Relaxed structures from a DFT study of N2H4 adsorbed on Rh(111) precovered with 1.3 acac per nm²

They can include metastable forms and reference structures, such as a clean host or a free molecule. Learned potentials proposed many of the starting structures, and made any amorphous part.

A slab (C10H18N2O4Rh100), relaxed in rev-vdW-DF2 with the first 50 atoms held:
134
Lattice="13.4753 0 0 -6.7377 11.67 0 0 0 25" pbc="T T F"
Rh 0 1.556 6
Rh 2.695 1.556 6
Rh 5.39 1.556 6
Rh 8.085 1.556 6
Rh 10.78 1.556 6
Rh -1.347 3.89 6
Rh 1.348 3.89 6
Rh 4.043 3.89 6
Rh 6.738 3.89 6
Rh 9.433 3.89 6
Rh -2.695 6.224 6
Rh 0 6.224 6
Rh 2.695 6.224 6
Rh 5.39 6.224 6
Rh 8.085 6.224 6
Rh -4.043 8.558 6
Rh -1.347 8.558 6
Rh 1.348 8.558 6
Rh 4.043 8.558 6
Rh 6.738 8.558 6
Rh -5.39 10.892 6
Rh -2.695 10.892 6
Rh 0 10.892 6
Rh 2.695 10.892 6
Rh 5.39 10.892 6
Rh 1.348 0.778 8.2
Rh 4.043 0.778 8.2
Rh 6.738 0.778 8.2
Rh 9.433 0.778 8.2
Rh 12.128 0.778 8.2
Rh 0 3.112 8.2
Rh 2.695 3.112 8.2
Rh 5.39 3.112 8.2
Rh 8.085 3.112 8.2
Rh 10.78 3.112 8.2
Rh -1.347 5.446 8.2
Rh 1.348 5.446 8.2
Rh 4.043 5.446 8.2
Rh 6.738 5.446 8.2
Rh 9.433 5.446 8.2
Rh -2.695 7.78 8.2
Rh 0 7.78 8.2
Rh 2.695 7.78 8.2
Rh 5.39 7.78 8.2
Rh 8.085 7.78 8.2
Rh -4.043 10.114 8.2
Rh -1.347 10.114 8.2
Rh 1.348 10.114 8.2
Rh 4.043 10.114 8.2
Rh 6.738 10.114 8.2
Rh 4.034 6.996 10.344
Rh 0.002 9.343 10.347
Rh 2.695 0 10.361
Rh 5.394 0.021 10.369
Rh 8.105 -0.001 10.377
Rh 10.783 0.021 10.376
Rh 1.367 2.313 10.388
Rh 4.038 2.324 10.373
Rh 6.73 2.327 10.38
Rh 9.437 2.343 10.367
Rh 12.127 2.32 10.37
Rh -2.692 4.669 10.362
Rh -0.003 4.655 10.355
Rh 2.69 4.659 10.353
Rh 5.394 4.66 10.354
Rh 8.111 4.654 10.387
Rh -4.027 7.021 10.434
Rh -1.349 6.999 10.351
Rh 1.318 6.984 10.397
Rh 6.747 6.994 10.352
Rh -5.388 9.336 10.351
Rh -2.693 9.343 10.353
Rh 2.694 9.342 10.364
Rh 5.387 9.343 10.364
Rh 6.741 11.654 10.417
Rh 0.014 1.565 12.519
Rh 8.069 1.555 12.5
Rh 1.364 3.89 12.52
Rh 4.043 3.921 12.516
Rh 6.735 3.908 12.523
Rh 2.684 6.214 12.527
Rh 5.38 6.213 12.524
Rh 8.066 6.225 12.529
Rh 4.028 8.503 12.498
Rh 6.699 8.517 12.511
Rh -1.321 8.593 12.504
Rh 1.344 8.555 12.526
Rh -2.672 10.886 12.541
Rh 0.012 10.882 12.515
Rh 5.402 1.558 12.592
Rh 10.785 1.598 12.568
Rh -1.323 3.883 12.555
Rh -0.013 6.229 12.612
Rh -2.69 6.315 12.558
Rh -4.072 8.588 12.608
Rh -5.451 10.855 12.558
Rh 2.695 10.863 12.604
Rh 5.364 10.876 12.599
Rh 2.701 1.553 12.727
Rh 9.438 3.902 12.731
O -1.462 5.932 14.269
O -4.511 10.004 14.274
C -1.684 4.577 14.499
C -3.425 10.849 14.492
O 5.058 1.596 14.622
O 10.501 1.893 14.644
N 4.751 10.811 14.645
N 3.288 10.95 14.635
C 2.862 0.596 14.663
C 10.33 4.303 14.663
C 3.762 1.699 14.843
C 9.76 2.999 14.806
H 9.852 0.271 14.925
H 5.011 9.898 15.038
H 1.873 0.702 15.13
H 9.76 5.135 15.098
H 7.872 1.99 15.161
H 3.767 3.822 15.237
H -2.148 9.268 15.228
H 5.151 11.576 15.205
H 0.302 4.255 15.265
H 2.856 10.263 15.263
C -0.735 3.995 15.525
C -2.439 10.295 15.499
H -1.543 10.928 15.546
C 8.481 2.808 15.585
H -0.838 2.902 15.57
H 7.866 3.717 15.594
C 3.34 2.896 15.658
H 2.248 2.994 15.715
H -0.965 4.421 16.52
H -2.915 10.269 16.497
H 8.737 2.538 16.627
H 3.745 2.777 16.679

A slab (C10H18N2O4Rh100), relaxed in rev-vdW-DF2 with the first 50 atoms held:
134
Lattice="13.4753 0 0 -6.7377 11.67 0 0 0 25" pbc="T T F"
Rh 0 1.556 6
Rh 2.695 1.556 6
Rh 5.39 1.556 6
Rh 8.085 1.556 6
Rh 10.78 1.556 6
Rh -1.347 3.89 6
Rh 1.348 3.89 6
Rh 4.043 3.89 6
Rh 6.738 3.89 6
Rh 9.433 3.89 6
Rh -2.695 6.224 6
Rh 0 6.224 6
Rh 2.695 6.224 6
Rh 5.39 6.224 6
Rh 8.085 6.224 6
Rh -4.043 8.558 6
Rh -1.347 8.558 6
Rh 1.348 8.558 6
Rh 4.043 8.558 6
Rh 6.738 8.558 6
Rh -5.39 10.892 6
Rh -2.695 10.892 6
Rh 0 10.892 6
Rh 2.695 10.892 6
Rh 5.39 10.892 6
Rh 1.348 0.778 8.2
Rh 4.043 0.778 8.2
Rh 6.738 0.778 8.2
Rh 9.433 0.778 8.2
Rh 12.128 0.778 8.2
Rh 0 3.112 8.2
Rh 2.695 3.112 8.2
Rh 5.39 3.112 8.2
Rh 8.085 3.112 8.2
Rh 10.78 3.112 8.2
Rh -1.347 5.446 8.2
Rh 1.348 5.446 8.2
Rh 4.043 5.446 8.2
Rh 6.738 5.446 8.2
Rh 9.433 5.446 8.2
Rh -2.695 7.78 8.2
Rh 0 7.78 8.2
Rh 2.695 7.78 8.2
Rh 5.39 7.78 8.2
Rh 8.085 7.78 8.2
Rh -4.043 10.114 8.2
Rh -1.347 10.114 8.2
Rh 1.348 10.114 8.2
Rh 4.043 10.114 8.2
Rh 6.738 10.114 8.2
Rh 4.039 2.335 10.346
Rh 6.744 2.342 10.347
Rh -1.353 6.999 10.346
Rh 5.385 -0.001 10.354
Rh 8.095 0.006 10.351
Rh 10.796 0.012 10.395
Rh 1.329 2.325 10.378
Rh 9.441 2.345 10.365
Rh 12.126 2.323 10.385
Rh -2.691 4.664 10.365
Rh -0.006 4.66 10.359
Rh 2.688 4.669 10.356
Rh 5.397 4.675 10.354
Rh 8.111 4.667 10.413
Rh 1.317 6.989 10.398
Rh 4.042 7.009 10.354
Rh 6.751 7.001 10.376
Rh 9.43 6.989 10.404
Rh -2.708 9.329 10.362
Rh -0.003 9.338 10.352
Rh 2.7 9.337 10.352
Rh 5.405 9.348 10.416
Rh 8.083 9.32 10.366
Rh -6.722 11.654 10.38
Rh -4.052 11.663 10.359
Rh 8.054 1.547 12.509
Rh 2.723 1.589 12.508
Rh 5.394 1.567 12.519
Rh 1.376 3.896 12.522
Rh 4.05 3.894 12.527
Rh 6.716 3.876 12.52
Rh 2.682 6.223 12.531
Rh 5.348 6.202 12.515
Rh -2.672 6.314 12.528
Rh -1.334 8.614 12.509
Rh 1.348 8.577 12.531
Rh 4.013 8.551 12.53
Rh -5.334 10.907 12.533
Rh -2.668 10.922 12.517
Rh 0.01 10.904 12.522
Rh 2.67 10.876 12.521
Rh 0.021 1.553 12.592
Rh 10.754 1.577 12.554
Rh -1.312 3.899 12.571
Rh -0.01 6.248 12.611
Rh 8.1 6.206 12.57
Rh 6.701 8.514 12.636
Rh -4.061 8.602 12.634
Rh 5.377 10.892 12.604
Rh 9.447 3.879 12.716
O -1.476 5.985 14.251
C -1.679 4.628 14.508
O -4.901 10.568 14.511
N -0.157 0.926 14.616
O 10.604 1.923 14.614
C 10.341 4.319 14.648
C -4.773 9.204 14.587
N 5.574 11.534 14.627
O 7.941 6.265 14.671
C 7.335 8.578 14.686
C 9.818 2.993 14.789
H 11.425 0.307 14.927
H 0.734 0.494 14.916
C 7.091 7.191 14.955
H 9.729 5.129 15.061
H -0.455 1.686 15.238
H 8.005 1.882 15.167
H 6.615 9.223 15.21
H 0.289 4.087 15.288
H 5.461 5.836 15.334
H 5.863 10.805 15.292
H -2.761 9.269 15.375
C 8.552 2.752 15.57
H 7.895 3.632 15.558
C -0.76 4.149 15.618
H -3.559 7.678 15.557
C -3.714 8.764 15.584
C 5.872 6.775 15.737
H 5.09 7.545 15.738
H -1.103 3.18 16.011
H -0.815 4.874 16.449
H 8.823 2.518 16.617
H -4.043 9.052 16.602
H 6.188 6.581 16.778

A slab (C10H18N2O4Rh100), relaxed in rev-vdW-DF2 with the first 50 atoms held:
134
Lattice="13.4753 0 0 -6.7377 11.67 0 0 0 25" pbc="T T F"
Rh 0 1.556 6
Rh 2.695 1.556 6
Rh 5.39 1.556 6
Rh 8.085 1.556 6
Rh 10.78 1.556 6
Rh -1.347 3.89 6
Rh 1.348 3.89 6
Rh 4.043 3.89 6
Rh 6.738 3.89 6
Rh 9.433 3.89 6
Rh -2.695 6.224 6
Rh 0 6.224 6
Rh 2.695 6.224 6
Rh 5.39 6.224 6
Rh 8.085 6.224 6
Rh -4.043 8.558 6
Rh -1.347 8.558 6
Rh 1.348 8.558 6
Rh 4.043 8.558 6
Rh 6.738 8.558 6
Rh -5.39 10.892 6
Rh -2.695 10.892 6
Rh 0 10.892 6
Rh 2.695 10.892 6
Rh 5.39 10.892 6
Rh 1.348 0.778 8.2
Rh 4.043 0.778 8.2
Rh 6.738 0.778 8.2
Rh 9.433 0.778 8.2
Rh 12.128 0.778 8.2
Rh 0 3.112 8.2
Rh 2.695 3.112 8.2
Rh 5.39 3.112 8.2
Rh 8.085 3.112 8.2
Rh 10.78 3.112 8.2
Rh -1.347 5.446 8.2
Rh 1.348 5.446 8.2
Rh 4.043 5.446 8.2
Rh 6.738 5.446 8.2
Rh 9.433 5.446 8.2
Rh -2.695 7.78 8.2
Rh 0 7.78 8.2
Rh 2.695 7.78 8.2
Rh 5.39 7.78 8.2
Rh 8.085 7.78 8.2
Rh -4.043 10.114 8.2
Rh -1.347 10.114 8.2
Rh 1.348 10.114 8.2
Rh 4.043 10.114 8.2
Rh 6.738 10.114 8.2
Rh 10.78 0.003 10.35
Rh 6.738 2.33 10.35
Rh -2.69 4.668 10.35
Rh 8.086 4.672 10.35
Rh 2.691 9.33 10.347
Rh 0.006 0.012 10.376
Rh -1.337 2.33 10.371
Rh 1.352 2.339 10.403
Rh 4.056 2.317 10.388
Rh 9.406 2.321 10.398
Rh 0.004 4.671 10.369
Rh 2.677 4.651 10.368
Rh 5.384 4.667 10.351
Rh -4.032 7.01 10.356
Rh -1.325 7.002 10.42
Rh 1.349 6.994 10.358
Rh 4.037 6.997 10.353
Rh 6.735 7.009 10.354
Rh -5.393 9.341 10.353
Rh -2.682 9.338 10.378
Rh -0.004 9.308 10.397
Rh 5.361 9.325 10.396
Rh -4.021 11.656 10.39
Rh -1.345 11.66 10.357
Rh 1.343 11.663 10.355
Rh 2.711 1.551 12.52
Rh 10.765 1.567 12.524
Rh -1.386 3.895 12.504
Rh 4.052 3.913 12.516
Rh 6.747 3.949 12.513
Rh 9.427 3.914 12.526
Rh -2.719 6.216 12.524
Rh 2.725 6.212 12.545
Rh 5.413 6.231 12.515
Rh 8.09 6.239 12.527
Rh -4.076 8.552 12.517
Rh 1.377 8.633 12.534
Rh 6.729 8.561 12.529
Rh -5.393 10.883 12.524
Rh 0.014 10.904 12.533
Rh 2.726 10.938 12.507
Rh 5.396 10.899 12.525
Rh -0.012 1.54 12.635
Rh 5.393 1.639 12.558
Rh 8.067 1.583 12.611
Rh 1.355 3.899 12.595
Rh -1.342 8.561 12.582
Rh 4.035 8.571 12.614
Rh 0.013 6.216 12.704
Rh -2.688 10.899 12.734
O 6.612 1.261 14.259
O 2.6 8.258 14.262
C 2.371 6.903 14.491
C -0.314 11.571 14.491
O 1.024 4.221 14.635
C 0.908 6.639 14.636
O -1.534 8.853 14.612
N 0.018 1.621 14.736
C -1.768 11.255 14.666
C 0.321 5.344 14.801
C -2.279 9.925 14.831
H 0.311 2.599 14.964
H 0.328 7.479 15.041
H 4.389 0.392 15.133
H 0.762 0.995 15.064
H 11.564 1.911 15.131
H 12.032 0.351 15.207
H -1.601 4.419 15.172
H 4.358 6.516 15.245
H -4.106 8.843 15.224
H 1.7 11.238 15.199
N 12.309 1.3 15.5
C 3.312 6.296 15.507
C 0.665 11.003 15.494
C -0.955 5.208 15.595
H 3.173 5.208 15.561
H -1.522 6.149 15.613
C -3.527 9.683 15.643
H 0.558 9.914 15.572
H -4.168 10.573 15.69
H 3.102 6.734 16.5
H 0.474 11.458 16.483
H -0.7 4.919 16.631
H -3.225 9.402 16.668

A slab (C10H18N2O4Rh100), relaxed in rev-vdW-DF2 with the first 50 atoms held:
134
Lattice="13.4753 0 0 -6.7377 11.67 0 0 0 25" pbc="T T F"
Rh 0 1.556 6
Rh 2.695 1.556 6
Rh 5.39 1.556 6
Rh 8.085 1.556 6
Rh 10.78 1.556 6
Rh -1.347 3.89 6
Rh 1.348 3.89 6
Rh 4.043 3.89 6
Rh 6.738 3.89 6
Rh 9.433 3.89 6
Rh -2.695 6.224 6
Rh 0 6.224 6
Rh 2.695 6.224 6
Rh 5.39 6.224 6
Rh 8.085 6.224 6
Rh -4.043 8.558 6
Rh -1.347 8.558 6
Rh 1.348 8.558 6
Rh 4.043 8.558 6
Rh 6.738 8.558 6
Rh -5.39 10.892 6
Rh -2.695 10.892 6
Rh 0 10.892 6
Rh 2.695 10.892 6
Rh 5.39 10.892 6
Rh 1.348 0.778 8.2
Rh 4.043 0.778 8.2
Rh 6.738 0.778 8.2
Rh 9.433 0.778 8.2
Rh 12.128 0.778 8.2
Rh 0 3.112 8.2
Rh 2.695 3.112 8.2
Rh 5.39 3.112 8.2
Rh 8.085 3.112 8.2
Rh 10.78 3.112 8.2
Rh -1.347 5.446 8.2
Rh 1.348 5.446 8.2
Rh 4.043 5.446 8.2
Rh 6.738 5.446 8.2
Rh 9.433 5.446 8.2
Rh -2.695 7.78 8.2
Rh 0 7.78 8.2
Rh 2.695 7.78 8.2
Rh 5.39 7.78 8.2
Rh 8.085 7.78 8.2
Rh -4.043 10.114 8.2
Rh -1.347 10.114 8.2
Rh 1.348 10.114 8.2
Rh 4.043 10.114 8.2
Rh 6.738 10.114 8.2
Rh 1.339 2.327 10.348
Rh 4.043 2.335 10.349
Rh 6.743 2.333 10.348
Rh -1.351 6.998 10.345
Rh 4.042 7.006 10.346
Rh 10.788 0.014 10.38
Rh 9.434 2.341 10.367
Rh 12.114 2.319 10.362
Rh -0.003 4.663 10.351
Rh 2.692 4.671 10.352
Rh 5.401 4.673 10.354
Rh 8.108 4.668 10.418
Rh 10.781 4.662 10.358
Rh 1.32 6.99 10.396
Rh 6.751 7.004 10.379
Rh 9.43 6.976 10.394
Rh -2.7 9.329 10.353
Rh 0.001 9.34 10.352
Rh 2.702 9.344 10.368
Rh 5.412 9.324 10.41
Rh 8.083 9.328 10.361
Rh 6.734 11.642 10.422
Rh -4.049 11.663 10.352
Rh -1.374 11.655 10.401
Rh 1.361 11.664 10.379
Rh 0.015 1.59 12.514
Rh 2.705 1.614 12.513
Rh 5.387 1.578 12.525
Rh 8.045 1.558 12.506
Rh -1.313 3.886 12.549
Rh 1.371 3.896 12.514
Rh 4.049 3.9 12.526
Rh 6.716 3.88 12.524
Rh 2.685 6.219 12.527
Rh 5.357 6.209 12.514
Rh -2.663 6.303 12.53
Rh 4.03 8.512 12.51
Rh -4.027 8.571 12.53
Rh -1.315 8.607 12.506
Rh 1.351 8.564 12.53
Rh -0.008 10.901 12.532
Rh 10.783 1.604 12.565
Rh -0.007 6.242 12.61
Rh 8.093 6.225 12.574
Rh -2.713 10.919 12.609
Rh 2.689 10.873 12.595
Rh 5.378 10.89 12.609
Rh -5.382 10.973 12.564
Rh 9.445 3.886 12.716
Rh 6.752 8.55 12.757
O -1.438 5.948 14.26
O -4.162 10.592 14.27
C -1.663 4.591 14.489
C -4.336 9.226 14.488
O 10.491 1.909 14.642
C 10.351 4.326 14.641
O 7.937 6.5 14.608
N 4.726 10.934 14.645
N 3.255 10.974 14.625
C 7.689 8.899 14.677
C 9.768 3.029 14.796
C 7.185 7.565 14.834
H 9.749 0.265 14.947
H 9.767 5.165 15.043
H 11.789 0.122 15.116
H 7.878 2.05 15.192
H 5.383 6.447 15.243
H -2.316 8.91 15.191
H 7.135 9.698 15.19
H 5.039 10.101 15.156
H 2.867 10.237 15.224
H 0.326 4.227 15.252
C -0.718 4.002 15.515
C -3.348 8.663 15.487
H -0.848 2.913 15.578
C 8.493 2.876 15.59
H 7.895 3.797 15.574
H -3.444 7.572 15.559
C 5.957 7.286 15.67
H 5.287 8.154 15.756
H -0.934 4.447 16.505
H -3.542 9.112 16.48
H 8.754 2.636 16.638
H 6.285 6.993 16.683
